Relaxed crystal structures

TiFe5Si2 (R-3m), relaxed in r2SCAN:
{"group": "R-3m", "cell": {"a": 3.956, "c": 19.434}, "sites": [["Ti", "3a", 0, 0, 0], ["Fe", "3b", 0, 0, 0.5], ["Fe", "6c", 0, 0, 0.1252], ["Fe", "6c", 0, 0, 0.376], ["Si", "6c", 0, 0, 0.249]]}

Nb2Fe2CoSi (Cmcm), relaxed in r2SCAN:
{"group": "Cmcm", "cell": {"a": 4.823, "b": 8.326, "c": 7.998}, "sites": [["Nb", "8f", 0, 0.335, 0.0609], ["Si", "4a", 0, 0, 0], ["Co", "4c", 0, 0.8335, 0.25], ["Fe", "8g", 0.2552, 0.0872, 0.25]]}

Nb8Fe13Si3 (P-3m1), relaxed in r2SCAN:
{"group": "P-3m1", "cell": {"a": 4.835, "c": 15.982}, "sites": [["Fe", "1a", 0, 0, 0], ["Si", "2c", 0, 0, 0.251], ["Si", "1b", 0, 0, 0.5], ["Fe", "6i", 0.8314, 0.1686, 0.1252], ["Fe", "6i", 0.1697, 0.8303, 0.3752], ["Nb", "2d", "1/3", "2/3", 0.029], ["Nb", "2d", "1/3", "2/3", 0.2186], ["Nb", "2d", "1/3", "2/3", 0.5311], ["Nb", "2d", "1/3", "2/3", 0.7198]]}

ScHfFe4 (F-43m), relaxed in r2SCAN:
{"group": "F-43m", "cell": {"a": 7.032}, "sites": [["Hf", "4a", 0, 0, 0], ["Sc", "4c", 0.25, 0.25, 0.25], ["Fe", "16e", 0.6249, 0.6249, 0.6249]]}

ScHfFe4 (P63mc), relaxed in r2SCAN:
{"group": "P6_3mc", "cell": {"a": 4.98, "c": 8.125}, "sites": [["Hf", "2b", "1/3", "2/3", 0.063], ["Sc", "2b", "1/3", "2/3", 0.4383], ["Fe", "2a", 0, 0, 0.0012], ["Fe", "6c", 0.8325, 0.1675, 0.2511]]}

Sc4Hf3ZrFe16 (P-43m), relaxed in r2SCAN:
{"group": "P-43m", "cell": {"a": 7.041}, "sites": [["Zr", "1a", 0, 0, 0], ["Hf", "3c", 0, 0.5, 0.5], ["Sc", "4e", 0.2501, 0.2501, 0.2501], ["Fe", "4e", 0.6247, 0.6247, 0.6247], ["Fe", "12i", 0.1254, 0.1254, 0.6237]]}

Sc3TaFe8 (P-4m2), relaxed in r2SCAN:
{"group": "P-4m2", "cell": {"a": 4.946, "c": 6.976}, "sites": [["Ta", "1a", 0, 0, 0], ["Sc", "1c", 0.5, 0.5, 0.5], ["Sc", "2g", 0, 0.5, 0.2524], ["Fe", "4j", 0.2469, 0, 0.3708], ["Fe", "4k", 0.2477, 0.5, 0.8791]]}

Sc4Hf3ZrFe16 (R3m), relaxed in r2SCAN:
{"group": "R3m", "cell": {"a": 9.961, "c": 12.198}, "sites": [["Sc", "3a", 0, 0, 0], ["Sc", "9b", 0.1655, 0.8345, 0.081], ["Hf", "9b", 0.1655, 0.8345, 0.331], ["Zr", "3a", 0, 0, 0.7499], ["Fe", "3a", 0, 0, 0.3736], ["Fe", "9b", 0.0832, 0.9168, 0.5397], ["Fe", "9b", 0.166, 0.834, 0.7064], ["Fe", "9b", 0.2498, 0.7502, 0.8742], ["Fe", "18c", 0.0825, 0.4155, 0.5395]]}

Sc4Hf3ZrFe16 (Cmm2), relaxed in r2SCAN:
{"group": "Cmm2", "cell": {"a": 9.965, "b": 9.965, "c": 7.039}, "sites": [["Sc", "4c", 0.25, 0.25, 0], ["Sc", "4d", 0.2497, 0, 0.2433], ["Hf", "2a", 0, 0, 0.4941], ["Hf", "4e", 0, 0.2497, 0.75], ["Zr", "2b", 0, 0.5, 0.4936], ["Fe", "4d", 0.124, 0, 0.8693], ["Fe", "4d", 0.3754, 0, 0.8702], ["Fe", "4e", 0, 0.1248, 0.1217], ["Fe", "4e", 0, 0.3744, 0.1205], ["Fe", "8f", 0.1244, 0.2491, 0.374], ["Fe", "8f", 0.2492, 0.1253, 0.6224]]}
